Relaxed structures: W on InP(110)

The contact is strained to fit the semiconductor's face, in one or more orientations, and the learned potential PET-MAD chose the terminations. DFT then relaxed each cell, with the semiconductor's middle held.

A periodic cell with two interfaces (In48P51W78), relaxed in r2SCAN:
177
Lattice="4.1745 5.9036 0 -12.5235 5.9036 0 0.6157 -1.2254 38.4326" pbc="T T T"
In 0 0 1.044
P -2.087 1.476 1.044
In -8.349 5.904 1.044
In -4.175 5.904 1.044
In 0 5.904 1.044
P -10.436 7.38 1.044
P -6.262 7.379 1.044
P -2.087 7.379 1.044
In -6.262 2.952 3.131
In -2.087 2.952 3.131
In 2.087 2.952 3.131
P -8.349 4.428 3.131
P -4.175 4.428 3.131
P 0 4.428 3.131
In -6.262 8.855 3.131
P -8.349 10.331 3.131
In 0 0 5.218
P -2.087 1.476 5.218
In -8.349 5.904 5.218
In -4.174 5.904 5.218
In 0 5.904 5.218
P -10.436 7.38 5.218
P -6.262 7.379 5.218
P -2.087 7.38 5.218
P -8.342 10.188 7.141
In -6.299 2.968 7.247
In 2.053 2.91 7.349
In -2.108 3.038 7.304
P -8.35 4.461 7.279
In -6.196 8.82 7.315
P -4.224 4.472 7.402
P -0.002 4.48 7.437
In 0.039 -0.043 9.05
P -2.042 1.422 9.325
P -10.327 7.186 9.341
P -2.237 7.481 9.356
In -0.098 6.111 9.509
P -6.338 7.485 9.488
In -8.202 5.657 9.587
In -4.282 5.935 9.582
In -7.129 3.408 11.126
P -8.362 10.502 11.255
In 1.762 2.412 11.537
In -6.044 8.946 11.609
In -1.282 1.624 11.715
P -5.059 4.968 12.098
P -0.194 6.099 12.222
W -5.128 2.42 13.227
W -0.061 3.816 13.245
W 2.639 4.567 13.17
W -11.34 5.326 13.242
W -3.702 7.532 13.227
P -8.824 6.022 13.392
W -6.336 6.695 13.372
P -2.597 3.194 13.464
W 1.216 6.549 14.315
W -0.345 1.323 14.407
W -6.71 4.282 14.401
W -4.034 5.002 14.395
W -1.49 5.772 14.376
W -10.257 7.971 14.396
W -7.7 8.756 14.424
W -5.1 9.453 14.372
W -4.408 2.543 15.707
W 0.84 4.058 15.681
W 3.443 4.795 15.697
W -5.434 6.98 15.735
W -2.838 7.716 15.682
W -1.782 3.295 15.76
W -10.629 5.528 15.759
W -8.048 6.253 15.78
W -2.12 0.832 16.984
W 0.493 1.587 16.989
W -8.38 3.768 16.986
W -5.772 4.519 16.978
W -3.163 5.263 17.002
W -0.549 5.999 16.965
W -9.427 8.236 16.993
W -6.82 8.948 16.978
W -3.513 2.794 18.301
W -0.89 3.54 18.303
W 1.706 4.28 18.285
W -9.777 5.752 18.305
W -7.153 6.485 18.317
W -4.549 7.219 18.312
W -1.93 7.961 18.29
W -8.204 10.916 18.287
W -1.228 1.074 19.563
W 1.372 1.82 19.577
W -7.494 4.029 19.571
W -4.885 4.764 19.584
W -2.277 5.495 19.573
W 0.331 6.239 19.581
W -8.535 8.453 19.572
W -5.929 9.189 19.57
W -5.252 2.294 20.874
W -2.638 3.037 20.888
W -0.02 3.77 20.887
W 2.582 4.506 20.884
W -11.502 5.252 20.86
W -8.886 5.986 20.893
W -6.28 6.716 20.909
W -3.681 7.448 20.87
W 1.209 6.475 22.136
W -7.665 8.685 22.133
W -5.058 9.419 22.137
W -0.353 1.289 22.164
W 2.262 2.049 22.15
W -6.607 4.258 22.153
W -4.012 4.993 22.178
W -1.39 5.746 22.163
W -1.708 3.256 23.422
W 3.456 4.754 23.448
W -10.658 5.502 23.438
W -2.816 7.685 23.42
W -4.348 2.508 23.529
W 0.851 3.98 23.485
W -7.998 6.261 23.501
W -5.41 6.958 23.558
W -8.437 3.796 24.642
W -6.917 8.954 24.625
W -2.139 0.784 24.723
W 0.524 1.472 24.731
W -5.811 4.487 24.72
W -3.134 5.136 24.711
W -0.525 5.949 24.689
W -9.445 8.216 24.701
P -2.815 2.924 25.611
P -9.517 5.911 25.628
P -1.823 8.103 25.56
P -5.247 7.911 25.942
In 1.116 4.069 26.303
P -0.718 0.621 26.752
P -1.873 6.303 26.767
In -8.381 9.974 26.803
In -7.401 4.658 27.147
In -4.469 5.11 27.273
In -5.612 7.419 28.803
In -1.411 1.863 28.895
P 0.644 3.442 28.887
P -3.62 3.24 28.963
P -7.805 3.169 29.143
In -1.506 7.632 29.105
P -7.672 9.008 29.068
In -9.897 7.901 29.41
P -1.45 0.347 31.038
In -3.616 4.626 31.115
In 0.641 4.746 31.121
P -9.841 6.095 31.143
P -1.51 6.11 31.141
P -5.64 6.182 31.128
In -7.782 10.57 31.116
In -7.682 4.689 31.164
In -1.471 1.726 33.215
P -7.733 3.202 33.215
P -3.559 3.202 33.215
P 0.616 3.202 33.215
In -9.82 7.63 33.215
In -5.646 7.63 33.215
In -1.471 7.63 33.215
P -7.733 9.106 33.215
P -1.471 0.25 35.302
In -7.733 4.678 35.302
In -3.559 4.678 35.302
In 0.616 4.678 35.302
P -9.82 6.154 35.302
P -5.646 6.154 35.302
P -1.471 6.154 35.302
In -7.733 10.582 35.302
In -1.471 1.726 37.389
P -7.733 3.202 37.389
P -3.559 3.202 37.389
P 0.616 3.202 37.389
In -9.82 7.63 37.389
In -5.646 7.63 37.389
In -1.471 7.63 37.389
P -7.733 9.106 37.389

A periodic cell with two interfaces (In30P36W64), relaxed in r2SCAN:
130
Lattice="0 5.9036 0 -12.5235 0 0 -1.5828 1.6605 35.173" pbc="T T T"
P -10.436 1.476 1.044
P -6.262 1.476 1.044
P -2.087 1.476 1.044
In -12.523 5.904 1.044
In -8.349 5.904 1.044
In -4.174 5.904 1.044
In -10.436 2.952 3.131
In -6.262 2.952 3.131
In -2.087 2.952 3.131
P -12.523 4.428 3.131
P -8.349 4.428 3.131
P -4.174 4.428 3.131
P -10.436 1.476 5.218
P -6.262 1.476 5.218
P -2.087 1.476 5.218
In -12.523 5.904 5.218
In -8.349 5.904 5.218
In -4.174 5.904 5.218
In -6.359 2.84 7.341
In -10.325 3.114 7.252
P -4.216 4.273 7.328
P -12.52 4.444 7.308
P -8.265 4.599 7.373
In -2.055 2.805 7.574
In -12.401 0.579 8.883
In -7.681 0.827 8.873
P -10.082 1.783 9.539
In -5.073 5.01 9.6
P -1.986 1.839 10.341
P -5.228 1.909 10.495
P -2.178 4.74 10.549
P -11.558 4.648 10.729
P -8.289 4.602 10.73
W -9.911 6.224 11.646
W -6.704 6.177 11.634
W -9.95 3.1 11.662
W -3.614 6.317 11.715
W -0.577 6.256 11.722
W -0.607 3.225 11.809
W -3.661 3.28 11.826
W -6.763 3.204 11.87
W -8.346 1.737 13.367
W -11.489 1.754 13.387
W -5.223 1.78 13.432
W -11.467 4.718 13.366
W -8.372 4.708 13.386
W -5.229 4.747 13.39
W -2.093 4.758 13.392
W -2.121 1.794 13.457
W -9.917 3.233 15.015
W -6.794 3.245 15.045
W -13.05 3.256 15.037
W -13.047 6.203 15.037
W -9.914 6.19 15.011
W -6.786 6.199 15.037
W -3.665 3.275 15.069
W -3.662 6.21 15.056
W -11.486 1.776 16.659
W -8.349 1.774 16.662
W -5.221 1.776 16.689
W -2.097 1.78 16.688
W -11.492 4.726 16.66
W -8.352 4.723 16.667
W -5.223 4.729 16.689
W -2.098 4.733 16.686
W -13.066 3.253 18.323
W -9.922 3.25 18.296
W -6.777 3.252 18.328
W -13.066 6.206 18.32
W -9.921 6.204 18.294
W -6.774 6.204 18.323
W -3.658 6.203 18.344
W -3.659 3.254 18.355
W -11.501 1.789 19.919
W -8.342 1.787 19.919
W -11.501 4.729 19.927
W -8.346 4.727 19.93
W -5.213 1.768 20.005
W -2.105 1.77 20.002
W -5.212 4.724 20
W -2.106 4.725 19.997
W -9.923 6.217 21.482
W -13.081 3.252 21.616
W -9.923 3.28 21.551
W -6.762 3.251 21.615
W -13.048 6.189 21.603
W -6.797 6.187 21.603
W -3.66 3.242 21.711
W -3.659 6.187 21.667
W -11.428 1.775 23.088
W -8.412 1.774 23.088
W -11.418 4.772 23.215
W -8.428 4.768 23.211
W -5.334 1.631 23.38
W -1.983 1.634 23.381
W -5.31 4.788 23.401
W -2.011 4.789 23.402
P -3.66 3.133 24.213
P -12.868 3.212 24.291
P -6.976 3.21 24.291
P -9.919 6.292 24.287
P -5.7 6.308 25.537
P -1.625 6.309 25.537
In -11.78 5.092 26.128
In -8.064 5.082 26.124
In -3.663 4.96 26.186
In -9.935 1.417 27.636
P -11.958 3.132 27.846
P -7.906 3.128 27.847
In -5.788 1.705 27.855
In -1.549 1.704 27.855
P -3.668 3.138 27.902
In -12.019 4.612 29.955
In -7.845 4.612 29.955
In -3.67 4.612 29.955
P -9.932 6.088 29.955
P -5.757 6.088 29.955
P -1.583 6.088 29.955
In -9.932 1.66 32.042
In -5.757 1.66 32.042
In -1.583 1.66 32.042
P -12.019 3.136 32.042
P -7.845 3.136 32.042
P -3.67 3.136 32.042
In -12.019 4.612 34.129
In -7.845 4.612 34.129
In -3.67 4.612 34.129
P -9.932 6.088 34.129
P -5.757 6.088 34.129
P -1.583 6.088 34.129
